Relaxed point defects in Ba6ZrO8 (Fm-3m)

Each is one defect in a periodic cell, named by the atoms that it adds and removes. Nearby atoms may have rearranged, and its site needn't be the most stable one. Unless it was free, the lattice is the bulk crystal's, which may come from another functional.

O in place of one Zr atom (Ba24O33Zr3, charge -2, atomic moments summing to 1.7 μB), loosely relaxed in r2SCAN:
60
Lattice="0 10.7747 0 -10.7747 0 0 0 0 10.7747" pbc="T T T"
O -0.01 0.001 1.865
O -5.388 5.389 2.136
Ba -5.387 2.684 2.601
Ba -8.093 5.388 2.599
Ba -2.678 5.391 2.591
Ba -5.384 8.101 2.59
Ba -2.737 0.001 2.668
O -8.083 2.692 2.656
O -2.696 2.695 2.66
Ba -0.003 2.745 2.654
Ba -10.772 8.042 2.655
O -8.079 8.078 2.659
O -2.694 8.081 2.662
Ba -8.033 10.771 2.655
O -5.389 0.002 3.201
O 0 5.389 3.199
O -10.77 0.006 3.328
O -3.256 0 5.343
O -5.392 2.171 5.338
O -0.005 3.256 5.344
O -8.608 5.383 5.342
O -2.176 5.387 5.343
O -0.002 7.519 5.34
O -5.389 8.601 5.34
O -7.518 10.77 5.343
Zr -5.385 0 5.357
Ba -8.11 2.665 5.35
Ba -2.677 2.681 5.352
Zr -0.004 5.39 5.353
Ba -8.098 8.099 5.352
Ba -2.681 8.093 5.353
O -5.388 -0.001 7.483
O 0.001 5.388 7.481
O -0.005 10.773 7.748
Ba -0.002 2.632 8.026
O -8.077 2.698 8.031
O -2.702 2.698 8.031
O -8.075 8.071 8.031
O -2.701 8.073 8.033
Ba -0.003 8.13 8.032
Ba -8.119 10.77 8.028
Ba -2.666 10.77 8.026
Ba -5.39 2.653 8.1
Ba -8.137 5.384 8.111
Ba -2.634 5.388 8.123
Ba -5.386 8.121 8.109
O -5.386 5.387 8.565
O -2.998 0.002 10.728
Ba -8.129 2.641 10.731
Ba -2.661 2.649 10.733
O -0.008 3.004 10.717
O -5.39 3.249 10.737
O -7.524 5.387 10.738
Zr -5.384 5.388 10.721
O -3.249 5.386 10.742
O -5.389 7.525 10.734
O -0.001 7.774 10.721
Ba -8.135 8.122 10.733
Ba -2.638 8.133 10.735
O -7.772 10.768 10.728

O in place of one Zr atom (Ba24O33Zr3, charge -4), loosely relaxed in r2SCAN:
60
Lattice="0 10.7747 0 -10.7747 0 0 0 0 10.7747" pbc="T T T"
Ba -2.618 2.654 0.003
O -10.724 3.011 0.003
O -5.339 3.256 0.004
O -5.339 7.515 0.001
O -10.721 7.763 0.008
Ba -2.62 8.12 0.001
O -5.339 5.387 2.172
Ba -10.731 2.587 2.599
Ba -8.159 5.386 2.632
Ba -2.543 5.384 2.596
Ba -10.731 8.193 2.596
Ba -8.054 10.771 2.602
O -8.016 2.715 2.715
Ba -5.349 2.673 2.658
O -2.673 2.704 2.707
O -8.017 8.057 2.714
Ba -5.351 8.103 2.66
O -2.673 8.065 2.706
Ba -2.625 10.771 2.671
O -10.685 0.002 2.985
O -5.326 0 3.259
O -10.737 5.388 3.259
O -7.465 0.002 5.381
O -5.351 2.177 5.388
Ba -8.162 2.587 5.387
Ba -2.582 2.652 5.388
O -10.75 3.257 5.391
Zr -10.728 5.388 5.386
O -8.559 5.39 5.383
O -2.144 5.385 5.371
O -10.748 7.518 5.387
Ba -2.575 8.12 5.386
Ba -8.162 8.192 5.383
O -5.351 8.595 5.393
Zr -5.346 10.773 5.384
O -3.195 10.772 5.377
O -10.724 5.386 7.513
O -5.324 10.771 7.51
O -10.694 0 7.782
Ba -2.59 0 8.084
Ba -5.361 2.631 8.128
O -8.023 2.714 8.055
O -2.678 2.707 8.07
Ba -8.102 5.386 8.126
Ba -2.566 5.387 8.137
O -8.021 8.06 8.053
Ba -5.361 8.139 8.126
O -2.681 8.067 8.068
Ba -8.09 0.001 8.15
Ba -10.737 2.612 8.175
Ba -10.74 8.16 8.18
O -5.324 5.387 8.594
O -7.772 0.004 10.757
O -3.503 0.001 10.764
Ba -8.091 2.659 10.771
O -7.473 5.388 10.769
Zr -5.353 5.385 10.77
O -3.2 5.386 10.757
Ba -8.088 8.121 10.772
O -1.987 10.773 10.763

O in place of one Zr atom (Ba24O33Zr3, charge -6), loosely relaxed in r2SCAN:
60
Lattice="0 10.7747 0 -10.7747 0 0 0 0 10.7747" pbc="T T T"
O -5.481 7.529 0.003
Ba -2.003 8.158 0.015
O -7.515 5.333 0.115
O -3.253 5.411 0.075
Ba -8.599 8.268 0.054
O -10.768 9.489 1.12
O -5.37 5.405 2.181
Ba -5.316 8.442 2.336
Ba -10.744 2.99 2.445
Ba -2.005 10.727 2.451
Ba -5.359 2.411 2.562
O -8.018 2.729 2.639
O -2.686 2.704 2.623
Ba -8.488 10.743 2.587
Ba -7.875 5.385 2.719
Ba -2.838 5.392 2.73
O -8.009 8.04 2.745
O -2.644 8.058 2.713
Ba -10.69 7.907 2.984
O -5.591 0.012 3.247
O -0.047 5.422 3.226
O -10.666 0.746 3.579
O -5.402 2.17 5.243
Zr -5.426 0.022 5.347
Ba -8.429 2.42 5.268
Ba -2.435 2.395 5.272
O -3.299 10.696 5.343
O -0.044 3.307 5.359
Zr -0.033 5.35 5.403
O -8.643 5.367 5.379
O -2.223 5.381 5.39
O -0.031 7.524 5.441
Ba -7.86 7.993 5.421
Ba -2.856 8.094 5.383
O -5.383 8.596 5.386
O -7.552 10.666 5.439
O -0.078 5.297 7.434
O -5.42 0.148 7.485
O -0.081 0.149 7.809
Ba -5.438 3 7.8
Ba -10.773 8.384 7.788
O -8.088 2.761 8.016
O -2.769 2.766 8
Ba -8.044 0.055 8.141
Ba -0.027 2.641 8.133
O -8.047 8.148 8.056
O -2.711 8.153 8.061
Ba -2.801 0.06 8.183
Ba -2.472 5.498 8.282
Ba -5.391 8.21 8.39
Ba -8.556 5.553 8.49
O -5.374 5.542 8.615
O -10.634 7.059 9.92
O -10.768 2.939 10.649
O -5.375 3.287 10.633
O -7.758 0.024 10.745
Ba -8.021 2.612 10.719
Ba -2.751 2.651 10.713
O -2.973 0.009 10.771
Zr -5.389 5.431 10.758

O in place of one Zr atom (Ba24O33Zr3, charge -3, atomic moments summing to 0.9 μB), loosely relaxed in r2SCAN:
60
Lattice="0 10.7747 0 -10.7747 0 0 0 0 10.7747" pbc="T T T"
O -10.725 2.997 0.008
O -5.345 3.255 0.005
O -5.345 7.516 0
Ba -2.65 8.087 0.005
O -5.341 5.388 2.17
Ba -10.736 2.607 2.619
Ba -8.137 5.385 2.634
Ba -2.562 5.386 2.627
Ba -10.741 8.179 2.604
Ba -8.026 10.771 2.616
O -8.028 2.705 2.703
Ba -5.35 2.686 2.673
O -2.665 2.698 2.697
O -8.029 8.064 2.706
Ba -5.352 8.093 2.673
O -2.669 8.068 2.704
Ba -2.651 10.767 2.694
O -10.702 0.007 2.974
O -5.334 0.001 3.256
O -10.736 5.386 3.254
O -7.475 0 5.379
Zr -5.355 0 5.383
O -3.199 0 5.382
O -5.349 2.176 5.388
Ba -8.14 2.6 5.383
Ba -2.588 2.661 5.383
O -10.746 3.253 5.391
Zr -10.728 5.387 5.385
O -8.566 5.387 5.382
O -2.143 5.386 5.377
O -10.747 7.521 5.384
Ba -2.585 8.115 5.387
Ba -8.145 8.173 5.385
O -5.351 8.598 5.389
O -10.733 5.387 7.516
O -5.334 10.771 7.51
O -10.707 10.768 7.792
Ba -8.05 0.001 8.142
Ba -2.627 0.007 8.065
Ba -5.353 2.643 8.116
O -8.029 2.711 8.061
O -2.668 2.706 8.066
Ba -8.104 5.388 8.122
Ba -2.588 5.389 8.122
O -8.031 8.066 8.066
Ba -5.352 8.121 8.106
O -2.665 8.076 8.074
Ba -10.74 2.621 8.163
Ba -10.737 8.142 8.159
O -5.338 5.384 8.597
O -7.768 0.002 10.763
O -3.441 0.002 10.763
Ba -8.052 2.656 10.769
Ba -2.647 2.69 10.765
O -7.482 5.388 10.766
Zr -5.359 5.386 10.77
O -3.203 5.386 10.766
O -10.725 7.777 10.773
Ba -8.051 8.119 10.773
O -1.947 10.772 10.771

O in place of one Zr atom (Ba24O33Zr3, charge -5, atomic moments summing to 0.9 μB), loosely relaxed in r2SCAN:
60
Lattice="0 10.7747 0 -10.7747 0 0 0 0 10.7747" pbc="T T T"
Zr -5.387 5.444 0.022
O -5.391 7.557 0.012
O -7.793 10.745 0.018
O -2.977 10.742 0.007
O -7.516 5.383 0.063
O -3.26 5.381 0.057
O -0.005 8.656 0.514
O -5.391 5.483 2.199
Ba -5.388 8.318 2.432
Ba -10.774 2.756 2.542
Ba -8.166 0.044 2.637
Ba -2.614 0.039 2.648
Ba -8.158 5.46 2.62
Ba -2.618 5.458 2.597
O -8.052 2.763 2.711
Ba -5.39 2.75 2.708
O -2.726 2.758 2.71
O -8.055 8.121 2.739
O -2.723 8.121 2.737
Ba -0.001 8.396 3.007
O 0 0.259 3.112
O -0.001 5.512 3.217
O -5.384 0.11 3.256
O -0.006 3.283 5.242
O -5.39 2.234 5.345
Zr -0.001 5.392 5.342
Zr -5.384 0.063 5.386
Ba -8.269 2.616 5.393
Ba -2.524 2.642 5.394
O -8.595 5.373 5.364
O -2.186 5.376 5.354
Ba -7.908 8.025 5.414
Ba -2.877 8.012 5.41
O -5.391 8.639 5.383
O -7.507 10.753 5.384
O -3.259 10.756 5.383
O -0.007 7.528 5.464
O 0 5.224 7.399
O -5.381 0.132 7.512
O -10.748 0.152 7.783
Ba -0.001 8.387 7.861
Ba -5.388 2.966 7.955
O -8.043 8.156 8.037
O -2.733 8.157 8.033
Ba -2.747 0.065 8.13
O -8.047 2.796 8.074
O -2.728 2.795 8.076
Ba -8.025 0.064 8.153
Ba -0.002 2.632 8.19
Ba -5.388 8.183 8.326
Ba -8.435 5.511 8.358
Ba -2.335 5.513 8.368
O -5.387 5.524 8.635
O -0.003 6.765 9.807
O -0.011 2.879 10.719
O -5.395 3.3 10.73
Ba -8.051 2.62 10.769
Ba -2.742 2.614 10.769
Ba -8.411 8.136 10.764
Ba -2.372 8.142 10.761

O in place of one Zr atom (Ba24O33Zr3, charge +1, atomic moments summing to 2.5 μB), loosely relaxed in r2SCAN:
60
Lattice="0 10.7747 0 -10.7747 0 0 0 0 10.7747" pbc="T T T"
O -0.207 8.894 0.01
O -1.888 10.568 0.018
O -7.711 10.773 0.001
O -0.512 10.268 0.307
O -5.415 5.366 2.14
Ba -5.413 2.649 2.67
O -2.719 2.636 2.658
O -8.105 2.676 2.692
Ba -0.01 2.739 2.691
Ba -8.122 5.366 2.672
O -2.733 8.048 2.656
O -8.147 8.06 2.662
Ba -5.432 8.054 2.745
Ba -8.052 10.768 2.7
Ba -2.744 5.348 2.759
Ba -0.036 8.088 2.776
Ba -2.686 10.744 2.777
O -0.008 -0.001 3.124
O -0.044 5.427 3.254
O -5.347 10.739 3.251
O -5.375 2.135 5.381
Ba -2.657 2.622 5.378
Ba -8.128 2.656 5.378
O -0.01 3.269 5.395
O -8.645 5.403 5.396
O -2.202 5.36 5.391
Zr -0.017 5.384 5.372
O -0.048 7.547 5.394
Ba -8.152 8.114 5.38
Ba -2.719 8.065 5.376
O -5.418 8.577 5.378
O -3.23 10.731 5.406
O -7.51 10.767 5.384
Zr -5.398 10.765 5.373
O -0.048 5.429 7.539
O -5.365 10.734 7.532
O -0.008 10.764 7.501
Ba -2.746 5.341 8.011
Ba -5.439 8.003 8.001
Ba -0.045 8.014 7.994
Ba -2.791 10.736 8.003
O -2.716 2.617 8.108
O -8.114 2.659 8.077
Ba -5.418 2.686 8.08
Ba -0.015 2.772 8.08
Ba -8.128 5.36 8.107
O -2.736 8.044 8.104
O -8.163 8.063 8.11
Ba -7.979 10.763 8.074
O -5.418 5.361 8.612
Ba -8.168 2.598 10.773
Ba -2.621 2.815 10.773
O -10.77 3.04 10.772
O -5.391 3.223 10.764
Zr -5.427 5.349 10.773
O -7.558 5.398 10.772
O -3.259 5.355 10.77
O -5.417 7.52 10.756
Ba -2.873 7.902 10.771
Ba -7.96 8.159 10.773

Ba in place of one O atom (Ba25O31Zr4, charge +2), relaxed in r2SCAN:
60
Lattice="0 10.7747 0 -10.7747 0 0 0 0 10.7747" pbc="T T T"
O -2.333 0.023 0.008
O -7.488 5.417 0.013
O -5.377 8.271 0.042
Ba -5.2 0.027 0.059
O -5.407 5.352 2.104
O -0.033 10.749 2.073
O -2.77 2.653 2.648
O -8.142 2.692 2.692
Ba -0.038 2.723 2.716
Ba -8.13 5.386 2.711
Ba -2.721 5.382 2.722
Ba -5.436 7.965 2.706
Ba -0.033 8.004 2.659
O -8.132 8.086 2.695
O -2.74 8.085 2.677
Ba -8.307 0.001 2.835
Ba -5.46 2.756 2.751
Ba -2.57 10.751 2.835
O -5.387 10.763 3.115
O -0.033 5.363 3.224
Zr -5.407 10.76 5.131
O -7.484 0.011 5.407
O -3.305 0.006 5.373
O -5.405 2.1 5.36
Ba -8.123 2.72 5.386
Ba -2.727 2.728 5.377
O -0.034 3.217 5.362
O -8.64 5.386 5.384
O -2.201 5.379 5.37
Zr -0.029 5.387 5.384
O -0.032 7.529 5.359
Ba -2.719 8.036 5.378
Ba -8.118 8.061 5.393
O -5.406 8.683 5.387
O -0.039 5.364 7.513
Ba -2.691 10.765 7.937
Ba -5.434 2.694 7.984
Ba -0.033 2.669 8.006
Ba -2.728 5.383 8.025
Ba -8.127 10.765 7.994
O -8.134 2.695 8.081
O -2.733 2.686 8.079
Ba -8.122 5.395 8.064
O -8.123 8.079 8.078
Ba -5.426 8.076 8.078
O -2.716 8.071 8.068
Ba -0.02 8.058 8.063
O -5.377 0.031 8.299
O -5.416 5.378 8.679
O -0.023 10.752 8.668
Ba -2.567 2.836 10.745
Zr -0.303 10.745 10.746
O -0.015 2.058 10.757
Ba -8.3 2.829 10.769
O -5.386 3.122 10.77
Zr -5.411 5.141 10.759
O -3.315 5.382 10.773
Ba -2.689 7.928 10.757
Ba -8.128 7.994 10.762
O -0.019 8.668 10.755

Ba in place of one O atom (Ba25O31Zr4, charge +4), loosely relaxed in r2SCAN:
60
Lattice="0 10.7747 0 -10.7747 0 0 0 0 10.7747" pbc="T T T"
O -10.768 2.038 0.016
Ba -8.233 2.872 0.041
Ba -2.541 2.873 0.025
Zr -5.417 5.102 0.006
O -7.559 5.349 0.004
Ba -8.096 7.873 0.013
Ba -2.723 7.929 0.006
O -0.023 8.696 0.014
Zr -0.396 10.743 0.029
O -5.437 5.416 2.06
O -0.002 10.757 2.072
O -5.458 0.096 2.347
Ba -5.412 8.124 2.649
O -8.105 2.655 2.683
O -2.715 2.677 2.684
O -8.111 8.098 2.674
O -2.711 8.087 2.686
Ba -0.018 8.066 2.708
Ba -5.407 2.726 2.82
Ba -0.019 2.66 2.769
Ba -8.103 5.389 2.777
Ba -2.734 5.393 2.76
Ba -8.084 10.76 2.9
Ba -2.72 10.766 2.852
O -0.029 5.356 3.267
O -3.349 0.002 5.409
O -5.443 2.08 5.393
Ba -8.143 2.729 5.405
Ba -2.693 2.729 5.393
O -0.032 3.192 5.426
O -8.638 5.358 5.418
O -2.196 5.365 5.411
Zr -0.038 5.38 5.398
O -0.031 7.515 5.418
Ba -8.105 8 5.386
Ba -2.738 8.014 5.38
O -5.44 8.713 5.355
O -7.562 10.77 5.43
Zr -5.418 10.766 5.667
O -0.034 5.35 7.582
O -5.427 0.019 7.686
Ba -5.408 2.839 7.941
Ba -8.227 10.729 7.905
Ba -2.538 10.745 7.9
Ba -8.144 5.369 8.043
Ba -2.695 5.379 8.048
O -2.749 2.63 8.143
Ba -0.02 2.702 8.073
Ba -5.411 7.96 8.05
Ba -0.022 8.005 8.11
O -8.108 8.088 8.118
O -2.722 8.088 8.096
O -8.074 2.591 8.182
O -5.444 5.386 8.694
O -10.76 10.755 8.735
Ba -5.085 0.14 10.636
O -5.478 8.432 10.679
O -2.415 0.01 10.767
O -5.436 3.084 10.758
O -3.35 5.368 10.772

Ba in place of one O atom (Ba25O31Zr4, charge -2, atomic moments summing to 0.9 μB), relaxed in r2SCAN:
60
Lattice="0 10.7747 0 -10.7747 0 0 0 0 10.7747" pbc="T T T"
O -0.015 2.101 0
Ba -8.16 2.8 0.005
O -5.421 3.217 0.007
Zr -5.413 5.387 0
Ba -5.3 10.765 0.003
O -2.263 10.768 0.006
Zr -0.256 10.773 0.002
O 0 0.002 2.102
O -5.412 5.396 2.146
O -8.141 2.717 2.702
Ba -5.427 2.686 2.686
O -2.709 2.706 2.738
Ba -0.046 2.701 2.692
Ba -8.084 5.388 2.717
Ba -2.732 5.386 2.689
O -8.161 8.044 2.729
Ba -5.433 8.105 2.668
O -2.692 8.065 2.712
Ba -0.04 8.081 2.691
Ba -8.144 0.004 2.779
Ba -2.729 0.002 2.754
O -5.398 0.004 3.212
O -0.017 5.388 3.24
O -7.551 0.004 5.375
Zr -5.413 0 5.386
O -3.27 0.001 5.395
O -5.415 2.15 5.392
Ba -8.083 2.715 5.391
Ba -2.737 2.701 5.39
O -0.02 3.236 5.389
O -8.628 5.389 5.388
O -2.179 5.39 5.38
Zr -0.03 5.388 5.388
O -0.016 7.541 5.383
Ba -8.085 8.059 5.385
Ba -2.729 8.08 5.389
O -5.41 8.624 5.38
O -0.018 5.387 7.533
O -5.421 10.767 7.555
Ba -2.754 0.003 8.043
O -2.682 2.735 8.042
Ba -8.161 10.769 7.975
O -8.157 2.691 8.082
Ba -5.43 2.676 8.1
Ba -0.043 2.697 8.079
Ba -8.082 5.383 8.061
Ba -2.734 5.386 8.072
O -2.709 8.037 8.068
O -8.14 8.074 8.058
Ba -5.427 8.088 8.089
Ba -0.048 8.082 8.071
O -5.413 5.382 8.629
O -0.015 0 8.675
Ba -2.752 2.734 10.773
O -7.554 5.4 10.771
O -3.269 5.381 10.772
O -5.4 7.565 10.769
Ba -8.145 7.996 10.769
Ba -2.731 8.022 10.773
O -0.002 8.67 10.77

Ba in place of one O atom (Ba25O31Zr4, charge -4), loosely relaxed in r2SCAN:
60
Lattice="0 10.7747 0 -10.7747 0 0 0 0 10.7747" pbc="T T T"
Ba -2.768 2.725 0.014
Ba -8.156 2.782 0.006
O -7.542 5.391 0.003
Zr -5.407 5.386 0.003
O -3.276 5.371 0.002
O -5.424 7.564 0.005
O -10.75 0.003 2.072
O -5.405 5.392 2.151
Ba -2.747 0.007 2.736
O -8.156 2.711 2.713
Ba -5.422 2.663 2.66
O -2.699 2.728 2.734
Ba -0.047 2.696 2.689
Ba -8.068 5.381 2.713
Ba -2.721 5.393 2.68
O -8.158 8.053 2.722
Ba -5.429 8.114 2.662
O -2.698 8.058 2.719
Ba -0.038 8.088 2.684
Ba -8.179 0.001 2.814
O -0.013 5.387 3.248
O -5.422 10.769 3.214
O -5.41 2.147 5.379
Ba -8.084 2.711 5.39
Ba -2.725 2.682 5.39
O -0.017 3.242 5.392
O -8.63 5.385 5.392
O -2.184 5.39 5.38
Zr -0.038 5.386 5.39
O -0.01 7.531 5.384
Ba -8.069 8.06 5.393
Ba -2.717 8.092 5.383
O -5.402 8.619 5.385
O -7.535 10.771 5.383
Zr -5.406 10.772 5.388
O -3.275 10.773 5.407
O -0.018 5.385 7.529
O -5.418 0.006 7.564
O -2.7 8.043 8.047
Ba -8.158 10.769 7.985
Ba -2.763 10.764 8.049
O -8.157 2.707 8.066
Ba -5.434 2.685 8.089
O -2.701 2.716 8.059
Ba -0.043 2.692 8.082
Ba -8.082 5.386 8.065
Ba -2.729 5.387 8.089
O -8.157 8.063 8.062
Ba -5.423 8.109 8.111
Ba -0.049 8.085 8.076
O -5.414 5.392 8.632
O -0.006 0.005 8.672
Ba -5.275 0.009 10.761
O -2.268 0.011 10.761
Zr -0.266 0.008 10.767
O -0.007 2.102 10.769
O -5.421 3.208 10.766
Ba -8.175 7.97 10.773
Ba -2.75 8.037 10.77
O -10.754 8.698 10.769

Ba in place of one O atom (Ba25O31Zr4, charge +3, atomic moments summing to 0.3 μB), relaxed in r2SCAN:
60
Lattice="0 10.7747 0 -10.7747 0 0 0 0 10.7747" pbc="T T T"
O -2.363 0.01 0.009
O -5.421 3.101 0.005
O -7.529 5.381 0
O -3.334 5.368 0
Ba -5.163 0.075 0.086
O -5.401 8.333 0.061
O -5.426 5.368 2.09
O -0.024 10.76 2.071
O -2.759 2.646 2.645
O -8.111 2.658 2.658
Ba -0.032 2.713 2.711
Ba -8.141 5.381 2.717
Ba -2.711 5.377 2.723
Ba -5.417 7.958 2.717
Ba -0.024 8.011 2.662
O -8.114 8.09 2.679
O -2.725 8.081 2.68
Ba -5.431 2.8 2.799
Ba -2.571 10.746 2.846
Ba -8.262 10.753 2.836
O -5.418 0.005 3.099
O -0.037 5.359 3.202
Zr -5.419 10.761 5.119
O -7.525 0.002 5.383
O -3.333 0.002 5.37
O -5.424 2.092 5.368
Ba -8.138 2.721 5.382
Ba -2.712 2.723 5.377
O -0.036 3.203 5.357
O -8.642 5.372 5.369
O -2.198 5.371 5.365
Zr -0.033 5.384 5.38
O -0.033 7.524 5.358
Ba -8.111 8.033 5.389
Ba -2.727 8.027 5.385
O -5.423 8.694 5.395
O -0.035 5.362 7.514
Ba -2.701 10.76 7.933
Ba -5.417 2.715 7.96
Ba -0.024 2.667 8.011
Ba -8.111 5.389 8.032
Ba -2.732 5.385 8.02
Ba -8.096 10.764 7.961
O -8.115 2.679 8.09
O -2.724 2.681 8.082
O -8.113 8.086 8.086
Ba -5.409 8.094 8.092
O -2.71 8.074 8.075
Ba -0.017 8.068 8.069
O -5.401 0.061 8.346
O -5.426 5.396 8.692
O -0.02 10.762 8.683
Ba -2.574 2.843 10.746
Zr -0.335 10.748 10.749
O -0.023 2.069 10.762
Ba -8.255 2.83 10.754
Zr -5.421 5.121 10.76
Ba -2.7 7.93 10.76
Ba -8.095 7.961 10.764
O -0.02 8.682 10.762

Ba in place of one O atom (Ba25O31Zr4, charge -1, atomic moments summing to 1.4 μB), relaxed in r2SCAN:
60
Lattice="0 10.7747 0 -10.7747 0 0 0 0 10.7747" pbc="T T T"
Ba -5.305 0 0.008
Zr -0.255 0.001 -0.001
O -0.013 2.108 0.003
Ba -8.157 2.796 0.003
Ba -2.732 2.754 0.003
O -7.547 5.388 0.002
O -3.259 5.386 0.001
O -5.401 7.565 0
Ba -8.16 7.972 -0.001
O -0.014 8.672 -0.001
O -0.013 0.001 2.101
O -5.412 5.385 2.145
Ba -2.732 0.002 2.75
O -8.146 2.709 2.709
Ba -5.429 2.683 2.683
O -2.702 2.716 2.718
Ba -0.039 2.702 2.7
Ba -8.088 5.387 2.716
Ba -2.737 5.391 2.707
O -8.152 8.059 2.717
Ba -5.435 8.092 2.68
O -2.701 8.062 2.714
Ba -0.039 8.078 2.695
Ba -8.159 0.002 2.798
O -0.02 5.388 3.237
O -5.399 10.773 3.215
Zr -5.407 0.001 5.388
O -3.259 -0.001 5.388
O -5.415 2.151 5.386
Ba -8.098 2.712 5.387
Ba -2.736 2.705 5.385
O -0.025 3.232 5.393
O -8.629 5.385 5.391
O -2.182 5.386 5.387
Zr -0.03 5.387 5.385
O -0.02 7.541 5.385
Ba -8.087 8.058 5.389
Ba -2.738 8.066 5.385
O -5.411 8.625 5.389
O -7.544 10.771 5.382
O -0.025 5.384 7.535
O -5.399 0.004 7.564
Ba -8.16 10.773 7.972
Ba -2.73 10.772 8.019
O -8.147 2.707 8.068
Ba -5.435 2.69 8.083
O -2.704 2.714 8.061
Ba -0.039 2.695 8.081
Ba -8.096 5.389 8.063
Ba -2.738 5.391 8.07
O -8.147 8.067 8.066
Ba -5.43 8.087 8.089
O -2.702 8.057 8.058
Ba -0.04 8.074 8.072
O -5.415 5.386 8.627
O -0.01 10.773 8.67
O -2.262 0.011 10.762
O -5.4 3.21 10.769
Zr -5.408 5.39 10.773
Ba -2.73 8.022 10.773

Ba in place of one O atom (Ba25O31Zr4, charge -3, atomic moments summing to 0.6 μB), relaxed in r2SCAN:
60
Lattice="0 10.7747 0 -10.7747 0 0 0 0 10.7747" pbc="T T T"
Zr -0.256 0.002 0.001
O -0.025 2.075 0
Ba -8.176 2.838 0.005
O -5.409 3.21 0.004
O -3.293 5.375 0.007
Ba -8.175 7.956 -0.001
Ba -5.275 10.766 0.002
O -2.278 10.768 0.008
O -0.028 0.005 2.11
O -5.41 5.39 2.148
O -8.131 2.721 2.711
Ba -5.425 2.693 2.683
O -2.713 2.698 2.736
Ba -0.043 2.747 2.658
Ba -8.113 5.386 2.69
Ba -2.708 5.383 2.671
O -8.157 8.043 2.737
Ba -0.037 8.041 2.664
Ba -5.433 8.088 2.676
O -2.694 8.081 2.702
Ba -2.721 0.003 2.764
Ba -8.158 10.773 2.776
O -5.395 0.001 3.215
O -0.016 5.391 3.275
O -7.544 0.003 5.376
Zr -5.41 -0.001 5.385
O -3.267 0 5.401
O -5.416 2.148 5.387
Ba -8.097 2.722 5.393
Ba -2.734 2.712 5.383
O -0.024 3.234 5.389
O -8.627 5.392 5.381
O -2.184 5.389 5.389
Zr -0.034 5.389 5.387
O -0.017 7.545 5.381
Ba -8.089 8.052 5.386
Ba -2.734 8.068 5.383
O -5.412 8.623 5.391
O -0.024 5.387 7.495
O -5.421 10.768 7.556
Ba -2.75 0.001 8.043
O -2.685 2.733 8.03
Ba -8.182 10.77 7.966
O -8.153 2.683 8.08
Ba -5.427 2.691 8.099
Ba -0.039 2.744 8.115
Ba -8.121 5.379 8.078
Ba -2.703 5.38 8.114
O -2.711 8.034 8.064
Ba -0.036 8.046 8.095
O -8.128 8.078 8.054
Ba -5.42 8.078 8.101
O -5.415 5.39 8.622
O -0.045 0.005 8.663
Ba -2.724 2.76 10.766
O -7.507 5.395 10.768
Zr -5.403 5.387 10.772
O -5.391 7.566 10.771
Ba -2.695 7.986 10.768
O -0.003 8.714 10.771

Ba in place of one Zr atom (Ba25O32Zr3, charge -2), relaxed in r2SCAN:
60
Lattice="0 10.7747 0 -10.7747 0 0 0 0 10.7747" pbc="T T T"
O -5.39 5.387 2.17
Ba -8.066 0 2.705
Ba -2.709 0 2.704
O -8.065 2.712 2.71
Ba -5.389 2.664 2.663
O -2.713 2.711 2.709
Ba -0.002 2.711 2.703
Ba -8.109 5.387 2.662
Ba -2.67 5.386 2.665
O -8.065 8.063 2.709
Ba -5.39 8.111 2.662
O -2.714 8.063 2.709
Ba -0.001 8.063 2.702
O -0.001 10.774 2.672
O -5.389 0 3.252
O -0.002 5.386 3.253
O -7.525 0 5.382
Zr -5.39 -0.001 5.384
O -3.253 -0.001 5.385
O -5.389 2.175 5.382
Ba -8.115 2.663 5.386
Ba -2.664 2.661 5.385
O -0.002 3.251 5.384
O -8.601 5.388 5.384
O -2.179 5.387 5.384
Zr -0.002 5.387 5.384
O -0.002 7.522 5.381
Ba -8.114 8.112 5.385
Ba -2.662 8.114 5.385
O -5.389 8.598 5.384
O -5.389 -0.001 7.514
O -0.002 5.387 7.514
Ba -8.064 -0.001 8.064
Ba -2.712 0 8.065
O 0 0 8.092
O -8.064 2.711 8.061
Ba -5.389 2.665 8.104
O -2.713 2.711 8.061
Ba -0.002 2.709 8.064
Ba -8.114 5.387 8.106
Ba -2.666 5.387 8.104
O -8.065 8.063 8.061
Ba -5.389 8.108 8.103
O -2.713 8.063 8.061
Ba -0.002 8.064 8.063
O -5.39 5.387 8.597
O -8.098 -0.001 10.771
O -2.673 -0.001 10.772
Ba -0.001 0 10.772
Ba -8.065 2.707 10.773
Ba -2.71 2.71 10.773
O 0.001 2.674 10.77
O -5.388 3.251 10.771
O -7.524 5.386 10.77
Zr -5.39 5.387 10.77
O -3.254 5.387 10.773
O -5.388 7.522 10.769
Ba -8.064 8.065 10.773
Ba -2.709 8.064 10.772
O 0.001 8.098 10.77
